Relaxed structures from a DFT study of the reaction OMe* → H2C=O* + H* (ligand's decomposition on a metal; following MeOH → OMe* + H) on bare Mo(110)

They can include metastable forms and reference structures, such as a clean host or a free molecule. Learned potentials proposed many of the starting structures, and made any amorphous part.

A slab (CH3Mo64O), relaxed in r2SCAN+rVV10 with the first 32 atoms held:
69
Lattice="10.8912 0 0 -3.6304 10.2683 0 0 0 22.5" pbc="T T F"
Mo 0.908 1.284 6
Mo 3.63 1.284 6
Mo 6.353 1.284 6
Mo 9.076 1.284 6
Mo 0 3.851 6
Mo 2.723 3.851 6
Mo 5.446 3.851 6
Mo 8.168 3.851 6
Mo -0.908 6.418 6
Mo 1.815 6.418 6
Mo 4.538 6.418 6
Mo 7.261 6.418 6
Mo -1.815 8.985 6
Mo 0.908 8.985 6
Mo 3.63 8.985 6
Mo 6.353 8.985 6
Mo 0 0 8.223
Mo 2.723 0 8.223
Mo 5.446 0 8.223
Mo 8.168 0 8.223
Mo -0.908 2.567 8.223
Mo 1.815 2.567 8.223
Mo 4.538 2.567 8.223
Mo 7.261 2.567 8.223
Mo -1.815 5.134 8.223
Mo 0.908 5.134 8.223
Mo 3.63 5.134 8.223
Mo 6.353 5.134 8.223
Mo -2.723 7.701 8.223
Mo 0 7.701 8.223
Mo 2.723 7.701 8.223
Mo 5.446 7.701 8.223
Mo 2.718 3.854 10.439
Mo 8.184 3.854 10.438
Mo 0.91 8.969 10.438
Mo 6.355 8.984 10.447
Mo 0.909 1.287 10.45
Mo 3.638 1.28 10.466
Mo 6.352 1.284 10.47
Mo 9.078 1.288 10.456
Mo 5.452 3.845 10.466
Mo 0.001 3.852 10.454
Mo -0.908 6.418 10.455
Mo 1.814 6.416 10.453
Mo 4.536 6.415 10.45
Mo 7.262 6.416 10.455
Mo -1.813 8.984 10.455
Mo 3.627 8.981 10.456
Mo 0.009 0.001 12.593
Mo 7.286 2.54 12.636
Mo 1.83 2.556 12.586
Mo 4.467 2.618 12.616
Mo 9.946 2.562 12.59
Mo 0.913 5.13 12.579
Mo 3.646 5.124 12.586
Mo 6.357 5.142 12.577
Mo 9.07 5.122 12.586
Mo -2.709 7.691 12.584
Mo 0.01 7.711 12.586
Mo 2.715 7.739 12.589
Mo 5.448 7.692 12.593
Mo 4.624 10.208 12.583
Mo -0.914 10.262 12.577
Mo 1.849 10.255 12.636
O 5.779 1.689 14.004
C 5.732 1.722 15.442
H 6.559 1.125 15.829
H 4.778 1.306 15.77
H 5.826 2.758 15.772

A slab (CH3Mo64O), relaxed in r2SCAN+rVV10 with the first 32 atoms held:
69
Lattice="10.8912 0 0 -3.6304 10.2683 0 0 0 22.5" pbc="T T F"
Mo 0.908 1.284 6
Mo 3.63 1.284 6
Mo 6.353 1.284 6
Mo 9.076 1.284 6
Mo 0 3.851 6
Mo 2.723 3.851 6
Mo 5.446 3.851 6
Mo 8.168 3.851 6
Mo -0.908 6.418 6
Mo 1.815 6.418 6
Mo 4.538 6.418 6
Mo 7.261 6.418 6
Mo -1.815 8.985 6
Mo 0.908 8.985 6
Mo 3.63 8.985 6
Mo 6.353 8.985 6
Mo 0 0 8.223
Mo 2.723 0 8.223
Mo 5.446 0 8.223
Mo 8.168 0 8.223
Mo -0.908 2.567 8.223
Mo 1.815 2.567 8.223
Mo 4.538 2.567 8.223
Mo 7.261 2.567 8.223
Mo -1.815 5.134 8.223
Mo 0.908 5.134 8.223
Mo 3.63 5.134 8.223
Mo 6.353 5.134 8.223
Mo -2.723 7.701 8.223
Mo 0 7.701 8.223
Mo 2.723 7.701 8.223
Mo 5.446 7.701 8.223
Mo 0.892 1.28 10.438
Mo 6.358 1.28 10.44
Mo -0.909 6.419 10.447
Mo 4.536 6.434 10.439
Mo 3.624 1.29 10.466
Mo 9.076 1.282 10.453
Mo -0.001 3.846 10.455
Mo 8.167 3.848 10.451
Mo 2.724 3.85 10.469
Mo 5.438 3.854 10.466
Mo 1.819 6.42 10.455
Mo 7.258 6.419 10.455
Mo -1.816 8.987 10.454
Mo 0.91 8.987 10.45
Mo 3.632 8.986 10.454
Mo 6.354 8.985 10.455
Mo 0.005 0.013 12.586
Mo 5.43 0.011 12.586
Mo 8.164 0.003 12.578
Mo 4.609 2.516 12.616
Mo -0.87 2.572 12.589
Mo 1.791 2.594 12.637
Mo 7.245 2.578 12.587
Mo 3.596 5.148 12.637
Mo 6.359 5.14 12.577
Mo 9.066 5.133 12.592
Mo 0.821 5.194 12.583
Mo -0.003 7.71 12.593
Mo 2.731 7.662 12.589
Mo 5.435 7.692 12.587
Mo 8.154 7.711 12.584
Mo -0.912 10.259 12.577
O 3.298 3.443 14.005
C 3.351 3.403 15.443
H 3.279 2.363 15.767
H 4.298 3.836 15.77
H 2.515 3.981 15.839

A slab (CH3Mo64O), relaxed in r2SCAN+rVV10 with the first 32 atoms held:
69
Lattice="10.8912 0 0 -3.6304 10.2683 0 0 0 22.5" pbc="T T F"
Mo 0.908 1.284 6
Mo 3.63 1.284 6
Mo 6.353 1.284 6
Mo 9.076 1.284 6
Mo 0 3.851 6
Mo 2.723 3.851 6
Mo 5.446 3.851 6
Mo 8.168 3.851 6
Mo -0.908 6.418 6
Mo 1.815 6.418 6
Mo 4.538 6.418 6
Mo 7.261 6.418 6
Mo -1.815 8.985 6
Mo 0.908 8.985 6
Mo 3.63 8.985 6
Mo 6.353 8.985 6
Mo 0 0 8.223
Mo 2.723 0 8.223
Mo 5.446 0 8.223
Mo 8.168 0 8.223
Mo -0.908 2.567 8.223
Mo 1.815 2.567 8.223
Mo 4.538 2.567 8.223
Mo 7.261 2.567 8.223
Mo -1.815 5.134 8.223
Mo 0.908 5.134 8.223
Mo 3.63 5.134 8.223
Mo 6.353 5.134 8.223
Mo -2.723 7.701 8.223
Mo 0 7.701 8.223
Mo 2.723 7.701 8.223
Mo 5.446 7.701 8.223
Mo 3.614 1.28 10.438
Mo 9.08 1.28 10.44
Mo 1.814 6.419 10.448
Mo 7.259 6.434 10.438
Mo 0.906 1.282 10.452
Mo 6.346 1.29 10.465
Mo -0.002 3.847 10.45
Mo 2.72 3.845 10.455
Mo 5.446 3.85 10.47
Mo 8.161 3.854 10.466
Mo -0.91 6.418 10.454
Mo 4.542 6.42 10.456
Mo -1.815 8.985 10.456
Mo 0.906 8.986 10.453
Mo 3.633 8.988 10.451
Mo 6.354 8.986 10.453
Mo 2.729 0.012 12.586
Mo 8.153 0.012 12.587
Mo 10.887 0.003 12.577
Mo 7.331 2.517 12.615
Mo 1.853 2.574 12.588
Mo 4.513 2.594 12.636
Mo 9.967 2.579 12.587
Mo -1.81 5.141 12.578
Mo 0.899 5.134 12.594
Mo 6.319 5.147 12.636
Mo 3.543 5.196 12.583
Mo -0.012 7.71 12.583
Mo 2.72 7.712 12.594
Mo 5.453 7.664 12.589
Mo 8.156 7.691 12.586
Mo 1.811 10.261 12.576
O 6.02 3.445 14.003
C 6.063 3.415 15.441
H 5.976 2.378 15.773
H 7.012 3.839 15.773
H 5.23 4.006 15.826

A slab (CH3Mo64O), relaxed in r2SCAN+rVV10 with the first 32 atoms held:
69
Lattice="10.8912 0 0 -3.6304 10.2683 0 0 0 22.5" pbc="T T F"
Mo 0.908 1.284 6
Mo 3.63 1.284 6
Mo 6.353 1.284 6
Mo 9.076 1.284 6
Mo 0 3.851 6
Mo 2.723 3.851 6
Mo 5.446 3.851 6
Mo 8.168 3.851 6
Mo -0.908 6.418 6
Mo 1.815 6.418 6
Mo 4.538 6.418 6
Mo 7.261 6.418 6
Mo -1.815 8.985 6
Mo 0.908 8.985 6
Mo 3.63 8.985 6
Mo 6.353 8.985 6
Mo 0 0 8.223
Mo 2.723 0 8.223
Mo 5.446 0 8.223
Mo 8.168 0 8.223
Mo -0.908 2.567 8.223
Mo 1.815 2.567 8.223
Mo 4.538 2.567 8.223
Mo 7.261 2.567 8.223
Mo -1.815 5.134 8.223
Mo 0.908 5.134 8.223
Mo 3.63 5.134 8.223
Mo 6.353 5.134 8.223
Mo -2.723 7.701 8.223
Mo 0 7.701 8.223
Mo 2.723 7.701 8.223
Mo 5.446 7.701 8.223
Mo 3.617 1.254 10.423
Mo 0.005 3.843 10.442
Mo 7.264 6.443 10.433
Mo 0.901 1.283 10.452
Mo 6.352 1.287 10.47
Mo 9.06 1.289 10.456
Mo 2.732 3.849 10.455
Mo 5.45 3.854 10.457
Mo 8.157 3.858 10.469
Mo -0.902 6.421 10.463
Mo 1.831 6.411 10.46
Mo 4.545 6.421 10.457
Mo -1.821 8.986 10.453
Mo 0.909 8.98 10.461
Mo 3.637 8.986 10.453
Mo 6.348 8.99 10.454
Mo 8.142 0.013 12.585
Mo 10.884 0.003 12.578
Mo 4.472 2.507 12.585
Mo 1.797 2.578 12.579
Mo 9.964 2.596 12.58
Mo 0.962 5.104 12.606
Mo -1.776 5.16 12.557
Mo 6.37 5.178 12.642
Mo -0.021 7.729 12.599
Mo 2.752 7.669 12.607
Mo 5.442 7.69 12.592
Mo 8.159 7.7 12.579
Mo -0.91 10.247 12.577
Mo 1.814 10.265 12.584
Mo 7.301 2.585 12.678
Mo 3.71 5.082 12.657
H 1.283 6.791 13.691
O 6.439 3.872 14.246
C 5.008 3.871 14.323
H 4.681 2.818 14.623
H 4.667 4.493 15.158

A slab (CH3Mo64O), relaxed in r2SCAN+rVV10 with the first 32 atoms held:
69
Lattice="10.8912 0 0 -3.6304 10.2683 0 0 0 22.5" pbc="T T F"
Mo 0.908 1.284 6
Mo 3.63 1.284 6
Mo 6.353 1.284 6
Mo 9.076 1.284 6
Mo 0 3.851 6
Mo 2.723 3.851 6
Mo 5.446 3.851 6
Mo 8.168 3.851 6
Mo -0.908 6.418 6
Mo 1.815 6.418 6
Mo 4.538 6.418 6
Mo 7.261 6.418 6
Mo -1.815 8.985 6
Mo 0.908 8.985 6
Mo 3.63 8.985 6
Mo 6.353 8.985 6
Mo 0 0 8.223
Mo 2.723 0 8.223
Mo 5.446 0 8.223
Mo 8.168 0 8.223
Mo -0.908 2.567 8.223
Mo 1.815 2.567 8.223
Mo 4.538 2.567 8.223
Mo 7.261 2.567 8.223
Mo -1.815 5.134 8.223
Mo 0.908 5.134 8.223
Mo 3.63 5.134 8.223
Mo 6.353 5.134 8.223
Mo -2.723 7.701 8.223
Mo 0 7.701 8.223
Mo 2.723 7.701 8.223
Mo 5.446 7.701 8.223
Mo 3.62 1.255 10.422
Mo -0.004 3.847 10.436
Mo 7.263 6.441 10.436
Mo 0.901 1.282 10.451
Mo 6.349 1.288 10.471
Mo 9.06 1.287 10.453
Mo 2.731 3.851 10.458
Mo 5.454 3.851 10.456
Mo 8.157 3.857 10.469
Mo -0.903 6.417 10.462
Mo 1.827 6.413 10.462
Mo 4.544 6.42 10.457
Mo -1.817 8.983 10.456
Mo 0.911 8.982 10.458
Mo 3.629 8.992 10.451
Mo 6.348 8.99 10.454
Mo 8.137 0.016 12.584
Mo 10.879 0.007 12.578
Mo 4.465 2.521 12.589
Mo 1.803 2.57 12.57
Mo 9.96 2.599 12.579
Mo 0.943 5.118 12.613
Mo -1.761 5.157 12.564
Mo 6.354 5.176 12.64
Mo -0.032 7.739 12.584
Mo 2.725 7.685 12.608
Mo 5.457 7.686 12.586
Mo 8.152 7.705 12.583
Mo -0.911 10.252 12.58
Mo 1.817 10.255 12.593
Mo 7.303 2.585 12.679
Mo 3.693 5.097 12.662
H 2.364 6.026 13.73
O 6.453 3.865 14.244
C 5.025 3.864 14.334
H 4.698 2.809 14.628
H 4.688 4.483 15.17

A slab (CH3Mo64O), relaxed in r2SCAN+rVV10 with the first 32 atoms held:
69
Lattice="10.8912 0 0 -3.6304 10.2683 0 0 0 22.5" pbc="T T F"
Mo 0.908 1.284 6
Mo 3.63 1.284 6
Mo 6.353 1.284 6
Mo 9.076 1.284 6
Mo 0 3.851 6
Mo 2.723 3.851 6
Mo 5.446 3.851 6
Mo 8.168 3.851 6
Mo -0.908 6.418 6
Mo 1.815 6.418 6
Mo 4.538 6.418 6
Mo 7.261 6.418 6
Mo -1.815 8.985 6
Mo 0.908 8.985 6
Mo 3.63 8.985 6
Mo 6.353 8.985 6
Mo 0 0 8.223
Mo 2.723 0 8.223
Mo 5.446 0 8.223
Mo 8.168 0 8.223
Mo -0.908 2.567 8.223
Mo 1.815 2.567 8.223
Mo 4.538 2.567 8.223
Mo 7.261 2.567 8.223
Mo -1.815 5.134 8.223
Mo 0.908 5.134 8.223
Mo 3.63 5.134 8.223
Mo 6.353 5.134 8.223
Mo -2.723 7.701 8.223
Mo 0 7.701 8.223
Mo 2.723 7.701 8.223
Mo 5.446 7.701 8.223
Mo 3.617 1.251 10.426
Mo 0.006 3.845 10.438
Mo 7.265 6.445 10.44
Mo 0.9 1.283 10.451
Mo 6.35 1.288 10.469
Mo 9.059 1.291 10.456
Mo 2.732 3.85 10.453
Mo 5.447 3.854 10.46
Mo 8.159 3.855 10.473
Mo -0.9 6.416 10.461
Mo 1.83 6.409 10.457
Mo 4.54 6.421 10.456
Mo -1.819 8.99 10.452
Mo 0.911 8.98 10.455
Mo 3.63 8.987 10.454
Mo 6.348 8.993 10.454
Mo 8.138 0.028 12.591
Mo 4.468 2.513 12.575
Mo 1.786 2.569 12.572
Mo 9.952 2.594 12.591
Mo -1.745 5.146 12.569
Mo 0.947 5.109 12.583
Mo 6.345 5.177 12.648
Mo 0.01 7.707 12.58
Mo 2.73 7.685 12.588
Mo 5.415 7.708 12.585
Mo 8.139 7.716 12.604
Mo -0.918 10.239 12.569
Mo 1.817 10.266 12.591
Mo 7.249 10.264 12.583
Mo 7.29 2.589 12.685
Mo 3.68 5.098 12.668
H 7.89 6.096 13.683
O 6.376 3.839 14.244
C 4.952 3.841 14.335
H 4.618 2.794 14.641
H 4.613 4.476 15.161

A slab (CH3Mo64O), relaxed in r2SCAN+rVV10 with the first 32 atoms held:
69
Lattice="10.8912 0 0 -3.6304 10.2683 0 0 0 22.5" pbc="T T F"
Mo 0.908 1.284 6
Mo 3.63 1.284 6
Mo 6.353 1.284 6
Mo 9.076 1.284 6
Mo 0 3.851 6
Mo 2.723 3.851 6
Mo 5.446 3.851 6
Mo 8.168 3.851 6
Mo -0.908 6.418 6
Mo 1.815 6.418 6
Mo 4.538 6.418 6
Mo 7.261 6.418 6
Mo -1.815 8.985 6
Mo 0.908 8.985 6
Mo 3.63 8.985 6
Mo 6.353 8.985 6
Mo 0 0 8.223
Mo 2.723 0 8.223
Mo 5.446 0 8.223
Mo 8.168 0 8.223
Mo -0.908 2.567 8.223
Mo 1.815 2.567 8.223
Mo 4.538 2.567 8.223
Mo 7.261 2.567 8.223
Mo -1.815 5.134 8.223
Mo 0.908 5.134 8.223
Mo 3.63 5.134 8.223
Mo 6.353 5.134 8.223
Mo -2.723 7.701 8.223
Mo 0 7.701 8.223
Mo 2.723 7.701 8.223
Mo 5.446 7.701 8.223
Mo 6.35 1.255 10.438
Mo 2.718 3.855 10.444
Mo -0.895 6.45 10.425
Mo 1.823 6.419 10.449
Mo 3.638 8.977 10.45
Mo 0.891 1.288 10.457
Mo 3.622 1.284 10.462
Mo 9.072 1.28 10.454
Mo 5.455 3.849 10.466
Mo 8.162 3.847 10.458
Mo -0.011 3.851 10.453
Mo 4.554 6.411 10.454
Mo 7.263 6.411 10.47
Mo -1.827 8.987 10.45
Mo 0.911 8.988 10.461
Mo 6.353 8.982 10.456
Mo -0.007 0.022 12.585
Mo 8.165 0.006 12.59
Mo 7.263 2.516 12.626
Mo 1.744 2.61 12.58
Mo 4.47 2.555 12.576
Mo 0.924 5.134 12.582
Mo 3.653 5.103 12.59
Mo -1.749 5.193 12.583
Mo -2.725 7.716 12.587
Mo 0.006 7.719 12.571
Mo 2.729 7.695 12.578
Mo 5.469 7.678 12.586
Mo -0.919 10.267 12.614
Mo 1.843 10.251 12.594
Mo 9.928 2.6 12.661
Mo 6.315 5.107 12.677
H 4.169 0.882 13.699
O 7.18 3.816 14.237
C 8.61 3.824 14.317
H 8.931 4.878 14.622
H 8.957 3.199 15.148
